Relaxed surfaces of LiHf2S4 (Fd-3m)

Miller indices refer to the conventional cell with roughly a = 10.4 Å. A slab's termination, or an adsorbate's site, needn't be the most stable one. Unless it was free, the lattice is the bulk crystal's, which may come from another functional.

A (100) slab with H added as an adsorbate (1 H, 16 Hf, 8 Li and 32 S atoms), relaxed in r2SCAN+rVV10 with the first 41 atoms held:
57
Lattice="7.3911 0 0 0 14.7823 0 0 0 25.4526" pbc="T T F"
Li 0 12.934 6.539
S 3.696 0.213 7.236
S 3.696 3.569 7.216
S 3.696 7.518 7.216
S 3.696 10.874 7.236
S 0 0.207 7.498
S 0 10.879 7.498
S 0 3.587 7.567
S 0 7.499 7.567
Hf 1.926 1.922 7.721
Hf 5.465 1.922 7.721
Hf 1.926 9.165 7.721
Hf 5.465 9.165 7.721
Li 3.696 5.543 8.617
Li 3.696 12.934 8.594
S 1.765 1.848 10.111
S 5.626 1.848 10.111
S 1.765 9.239 10.111
S 5.626 9.239 10.111
Hf 0 0 10.17
Hf 0 3.696 10.17
S 1.765 5.543 10.228
S 5.626 5.543 10.228
Hf 0 7.391 10.17
Hf 0 11.087 10.17
S 1.765 12.934 10.228
S 5.626 12.934 10.228
Li 3.696 1.848 11.476
Li 3.696 9.239 11.476
S 0 3.778 12.725
S 0 7.309 12.725
S 0 11.169 12.725
S 0 14.7 12.725
S 3.696 3.778 12.841
Hf 1.848 5.543 12.783
Hf 5.543 5.543 12.783
S 3.696 7.309 12.841
S 3.696 11.169 12.841
Hf 1.848 12.934 12.783
Hf 5.543 12.934 12.783
S 3.696 14.7 12.841
Li 0 9.067 14.276
Li 0 1.859 14.392
Hf 3.696 0.1 15.241
Hf 3.696 3.662 15.241
Hf 3.696 7.415 15.234
S 1.978 5.556 15.385
S 5.413 5.556 15.385
S 1.949 12.985 15.361
S 5.442 12.985 15.361
Hf 3.696 10.982 15.481
S 2.031 1.869 15.702
S 5.36 1.869 15.702
S 1.975 9.221 15.675
S 5.416 9.221 15.675
Li 0 11.578 15.857
H 3.696 11.492 17.25

A (100) slab with H added as an adsorbate (1 H, 16 Hf, 8 Li and 32 S atoms), relaxed in r2SCAN+rVV10 with the first 41 atoms held:
57
Lattice="7.3911 0 0 0 14.7823 0 0 0 25.4526" pbc="T T F"
Li 0 12.934 6.528
S 2.015 1.871 7.224
S 5.376 1.871 7.224
S 2.015 9.215 7.224
S 5.376 9.215 7.224
S 2.046 12.934 7.508
S 5.345 12.934 7.508
S 1.966 5.543 7.561
S 5.425 5.543 7.561
Hf 3.696 0.156 7.725
Hf 3.696 3.69 7.717
Hf 3.696 7.397 7.717
Hf 3.696 10.931 7.725
Li 0 1.89 8.6
Li 0 9.196 8.6
S 3.696 3.778 10.111
S 3.696 7.309 10.111
S 3.696 11.169 10.111
S 3.696 14.7 10.111
S 0 3.778 10.228
Hf 1.848 5.543 10.17
Hf 5.543 5.543 10.17
S 0 7.309 10.228
S 0 11.169 10.228
Hf 1.848 12.934 10.17
Hf 5.543 12.934 10.17
S 0 14.7 10.228
Li 3.696 1.848 11.476
Li 3.696 9.239 11.476
S 1.765 5.543 12.725
S 5.626 5.543 12.725
S 1.765 12.934 12.725
S 5.626 12.934 12.725
Hf 0 0 12.783
S 1.765 1.848 12.841
S 5.626 1.848 12.841
Hf 0 3.696 12.783
Hf 0 7.391 12.783
S 1.765 9.239 12.841
S 5.626 9.239 12.841
Hf 0 11.087 12.783
Li 3.512 12.904 14.26
Li 3.69 5.528 14.421
Hf 1.922 1.79 15.234
Hf 5.515 1.861 15.235
Hf 5.579 9.204 15.241
S 0.041 7.528 15.335
S 0.001 11.02 15.348
S 0 0.083 15.421
S 0.043 3.519 15.387
Hf 2.026 9.277 15.487
S 3.77 0.097 15.655
S 3.692 3.456 15.733
S 3.783 7.582 15.717
S 3.855 10.992 15.685
Li 5.839 12.88 15.74
H 1.475 9.329 17.233

A (100) slab (16 Hf, 8 Li and 32 S atoms), relaxed in r2SCAN+rVV10 with the first 41 atoms held:
56
Lattice="7.3911 0 0 0 14.7823 0 0 0 25.4526" pbc="T T F"
Li 0 12.934 6.528
S 2.015 1.871 7.224
S 5.376 1.871 7.224
S 2.015 9.215 7.224
S 5.376 9.215 7.224
S 2.046 12.934 7.508
S 5.345 12.934 7.508
S 1.966 5.543 7.561
S 5.425 5.543 7.561
Hf 3.696 0.156 7.725
Hf 3.696 3.69 7.717
Hf 3.696 7.397 7.717
Hf 3.696 10.931 7.725
Li 0 1.89 8.6
Li 0 9.196 8.6
S 3.696 3.778 10.111
S 3.696 7.309 10.111
S 3.696 11.169 10.111
S 3.696 14.7 10.111
S 0 3.778 10.228
Hf 1.848 5.543 10.17
Hf 5.543 5.543 10.17
S 0 7.309 10.228
S 0 11.169 10.228
Hf 1.848 12.934 10.17
Hf 5.543 12.934 10.17
S 0 14.7 10.228
Li 3.696 1.848 11.476
Li 3.696 9.239 11.476
S 1.765 5.543 12.725
S 5.626 5.543 12.725
S 1.765 12.934 12.725
S 5.626 12.934 12.725
Hf 0 0 12.783
S 1.765 1.848 12.841
S 5.626 1.848 12.841
Hf 0 3.696 12.783
Hf 0 7.391 12.783
S 1.765 9.239 12.841
S 5.626 9.239 12.841
Hf 0 11.087 12.783
Li 3.46 12.932 14.296
Li 3.687 5.546 14.424
Hf 1.925 1.806 15.233
Hf 5.52 1.873 15.234
Hf 5.522 9.219 15.234
Hf 1.927 9.282 15.233
S 0.012 0.098 15.429
S 0.047 3.53 15.393
S 0.048 7.561 15.393
S 0.013 10.993 15.428
Li 5.893 12.941 15.485
S 3.775 0.112 15.669
S 3.697 3.469 15.739
S 3.703 7.618 15.738
S 3.773 10.975 15.667

A (100) slab (16 Hf, 8 Li and 32 S atoms), relaxed in r2SCAN+rVV10 with the first 41 atoms held:
56
Lattice="7.3911 0 0 0 14.7823 0 0 0 25.4526" pbc="T T F"
Li 0 12.934 6.539
S 3.696 0.213 7.236
S 3.696 3.569 7.216
S 3.696 7.518 7.216
S 3.696 10.874 7.236
S 0 0.207 7.498
S 0 10.879 7.498
S 0 3.587 7.567
S 0 7.499 7.567
Hf 1.926 1.922 7.721
Hf 5.465 1.922 7.721
Hf 1.926 9.165 7.721
Hf 5.465 9.165 7.721
Li 3.696 5.543 8.617
Li 3.696 12.934 8.594
S 1.765 1.848 10.111
S 5.626 1.848 10.111
S 1.765 9.239 10.111
S 5.626 9.239 10.111
Hf 0 0 10.17
Hf 0 3.696 10.17
S 1.765 5.543 10.228
S 5.626 5.543 10.228
Hf 0 7.391 10.17
Hf 0 11.087 10.17
S 1.765 12.934 10.228
S 5.626 12.934 10.228
Li 3.696 1.848 11.476
Li 3.696 9.239 11.476
S 0 3.778 12.725
S 0 7.309 12.725
S 0 11.169 12.725
S 0 14.7 12.725
S 3.696 3.778 12.841
Hf 1.848 5.543 12.783
Hf 5.543 5.543 12.783
S 3.696 7.309 12.841
S 3.696 11.169 12.841
Hf 1.848 12.934 12.783
Hf 5.543 12.934 12.783
S 3.696 14.7 12.841
Li 0 1.848 14.371
Hf 3.696 0.052 15.239
Hf 3.696 3.636 15.239
Hf 3.696 7.445 15.227
Li 0 7.581 15.222
Li 0 10.884 15.203
Hf 3.696 11.036 15.226
S 1.966 5.574 15.411
S 5.425 5.574 15.411
S 1.963 12.903 15.412
S 5.428 12.903 15.412
S 2.036 1.846 15.691
S 5.355 1.846 15.691
S 1.983 9.24 15.696
S 5.408 9.24 15.696

A (100) slab with S added as an adsorbate (16 Hf, 8 Li and 33 S atoms), relaxed in r2SCAN+rVV10 with the first 41 atoms held:
57
Lattice="7.3911 0 0 0 14.7823 0 0 0 25.4526" pbc="T T F"
Li 0 12.934 6.539
S 3.696 0.213 7.236
S 3.696 3.569 7.216
S 3.696 7.518 7.216
S 3.696 10.874 7.236
S 0 0.207 7.498
S 0 10.879 7.498
S 0 3.587 7.567
S 0 7.499 7.567
Hf 1.926 1.922 7.721
Hf 5.465 1.922 7.721
Hf 1.926 9.165 7.721
Hf 5.465 9.165 7.721
Li 3.696 5.543 8.617
Li 3.696 12.934 8.594
S 1.765 1.848 10.111
S 5.626 1.848 10.111
S 1.765 9.239 10.111
S 5.626 9.239 10.111
Hf 0 0 10.17
Hf 0 3.696 10.17
S 1.765 5.543 10.228
S 5.626 5.543 10.228
Hf 0 7.391 10.17
Hf 0 11.087 10.17
S 1.765 12.934 10.228
S 5.626 12.934 10.228
Li 3.696 1.848 11.476
Li 3.696 9.239 11.476
S 0 3.778 12.725
S 0 7.309 12.725
S 0 11.169 12.725
S 0 14.7 12.725
S 3.696 3.778 12.841
Hf 1.848 5.543 12.783
Hf 5.543 5.543 12.783
S 3.696 7.309 12.841
S 3.696 11.169 12.841
Hf 1.848 12.934 12.783
Hf 5.543 12.934 12.783
S 3.696 14.7 12.841
Li 0 1.955 14.314
Li 0 9.232 14.411
Hf 3.696 7.411 15.246
Hf 3.696 3.561 15.253
Hf 3.695 10.99 15.269
S 1.908 12.844 15.325
S 5.483 12.843 15.325
S 1.987 5.525 15.359
S 5.404 5.526 15.359
S 1.98 1.869 15.648
S 5.411 1.869 15.647
S 2.035 9.212 15.7
S 5.356 9.212 15.7
Hf 3.696 14.761 15.805
Li 7.39 14.073 16.438
S 3.697 14.267 17.993

A (100) slab with S added as an adsorbate (16 Hf, 8 Li and 33 S atoms), relaxed in r2SCAN+rVV10 with the first 41 atoms held:
57
Lattice="7.3911 0 0 0 14.7823 0 0 0 25.4526" pbc="T T F"
Li 0 12.934 6.528
S 2.015 1.871 7.224
S 5.376 1.871 7.224
S 2.015 9.215 7.224
S 5.376 9.215 7.224
S 2.046 12.934 7.508
S 5.345 12.934 7.508
S 1.966 5.543 7.561
S 5.425 5.543 7.561
Hf 3.696 0.156 7.725
Hf 3.696 3.69 7.717
Hf 3.696 7.397 7.717
Hf 3.696 10.931 7.725
Li 0 1.89 8.6
Li 0 9.196 8.6
S 3.696 3.778 10.111
S 3.696 7.309 10.111
S 3.696 11.169 10.111
S 3.696 14.7 10.111
S 0 3.778 10.228
Hf 1.848 5.543 10.17
Hf 5.543 5.543 10.17
S 0 7.309 10.228
S 0 11.169 10.228
Hf 1.848 12.934 10.17
Hf 5.543 12.934 10.17
S 0 14.7 10.228
Li 3.696 1.848 11.476
Li 3.696 9.239 11.476
S 1.765 5.543 12.725
S 5.626 5.543 12.725
S 1.765 12.934 12.725
S 5.626 12.934 12.725
Hf 0 0 12.783
S 1.765 1.848 12.841
S 5.626 1.848 12.841
Hf 0 3.696 12.783
Hf 0 7.391 12.783
S 1.765 9.239 12.841
S 5.626 9.239 12.841
Hf 0 11.087 12.783
Li 3.694 5.529 14.404
Li 3.686 12.911 14.377
Hf 1.922 1.877 15.243
Hf 1.904 9.239 15.244
Hf 5.493 9.236 15.243
S 0.093 0.077 15.288
S 0.083 3.613 15.317
S 0.003 7.526 15.371
S 0.001 10.955 15.375
S 3.679 3.508 15.626
S 3.666 0.128 15.68
Hf 5.596 1.856 15.748
S 3.695 7.578 15.686
S 3.699 10.903 15.728
Li 4.394 0.071 17.915
S 5.956 1.703 18.017
